Relaxed structures from a DFT study of the (11-21)[1-100] symmetric tilt grain boundary in hcp Zr

They can include metastable forms and reference structures, such as a clean host or a free molecule. Learned potentials proposed many of the starting structures, and made any amorphous part.

One form of the boundary (Zr36), relaxed in r2SCAN:
{"group": "P2_1/c", "cell": {"a": 5.621, "b": 27.76, "c": 6.091, "beta": 117.48}, "sites": [["Zr", "4e", 0.0458, 0.2119, 0.3781], ["Zr", "4e", 0.1348, 0.0966, 0.592], ["Zr", "4e", 0.143, 0.1782, 0.9457], ["Zr", "4e", 0.2191, 0.5136, 0.2751], ["Zr", "4e", 0.2313, 0.0697, 0.1367], ["Zr", "4e", 0.3128, 0.6247, 0.4413], ["Zr", "4e", 0.3252, 0.5425, 0.821], ["Zr", "4e", 0.4206, 0.6529, 0.99], ["Zr", "4e", 0.4611, 0.7395, 0.6547]]}

The cleaved cell (Zr36, net moment 1.1 μB), relaxed in r2SCAN with forces of up to 0.12 eV/Å left:
36
Lattice="5.6207 0 0 -2.8103 5.4034 0 0 0 40.7598" pbc="T T F"
Zr 2.491 4.385 7.124
Zr 1.764 1.197 7.724
Zr -0.156 3.749 8.377
Zr 4.383 0.877 9.227
Zr 2.51 3.289 9.939
Zr 1.626 0.322 10.684
Zr -0.266 2.789 11.521
Zr 1.621 5.236 12.283
Zr 2.56 2.292 13.049
Zr -1.215 4.767 13.817
Zr -0.23 1.826 14.575
Zr 1.58 4.34 15.361
Zr 2.511 1.364 16.126
Zr -1.179 3.728 16.85
Zr -0.103 0.674 17.778
Zr 1.357 3.204 18.529
Zr 2.757 0.505 19.119
Zr -1.512 3.388 19.907
Zr 0.269 1.062 20.835
Zr 1.138 4.109 21.525
Zr 3.007 1.663 22.32
Zr -1.594 4.544 23.095
Zr 0.238 2.093 23.84
Zr 1.199 5.027 24.593
Zr 3.075 2.572 25.409
Zr 1.174 0.143 26.162
Zr 0.25 3.101 26.946
Zr 4.018 0.614 27.735
Zr 3.081 3.564 28.475
Zr 1.204 1.104 29.233
Zr 0.283 4.037 30.083
Zr 3.968 1.612 30.824
Zr 3.035 4.606 31.537
Zr 1.309 2.071 32.391
Zr 0.414 4.922 33.036
Zr 3.958 2.702 33.636

The cleaved cell (Zr36, net moment 1.1 μB), relaxed in r2SCAN with forces of up to 0.13 eV/Å left:
36
Lattice="5.6207 0 0 -2.8103 5.4034 0 0 0 40.7598" pbc="T T F"
Zr 2.516 4.398 7.13
Zr 1.787 1.213 7.726
Zr -0.127 3.765 8.385
Zr 4.407 0.898 9.228
Zr 2.538 3.308 9.943
Zr 1.654 0.343 10.686
Zr -0.239 2.804 11.527
Zr 1.644 5.255 12.284
Zr 2.587 2.31 13.055
Zr -1.189 4.786 13.818
Zr -0.208 1.841 14.582
Zr 1.603 4.353 15.358
Zr 2.536 1.382 16.134
Zr -1.155 3.749 16.846
Zr -0.094 0.688 17.772
Zr 1.367 3.216 18.534
Zr 2.769 0.512 19.128
Zr -1.504 3.393 19.903
Zr 0.26 1.054 20.827
Zr 1.136 4.098 21.532
Zr 3 1.653 22.315
Zr -1.602 4.536 23.092
Zr 0.223 2.079 23.838
Zr 1.184 5.013 24.593
Zr 3.058 2.557 25.402
Zr 1.153 0.127 26.159
Zr 0.229 3.084 26.943
Zr 3.993 0.598 27.732
Zr 3.052 3.546 28.469
Zr 1.175 1.084 29.229
Zr 0.252 4.017 30.082
Zr 3.935 1.594 30.823
Zr 3.001 4.589 31.531
Zr 1.276 2.048 32.388
Zr 0.384 4.902 33.036
Zr 3.921 2.689 33.63
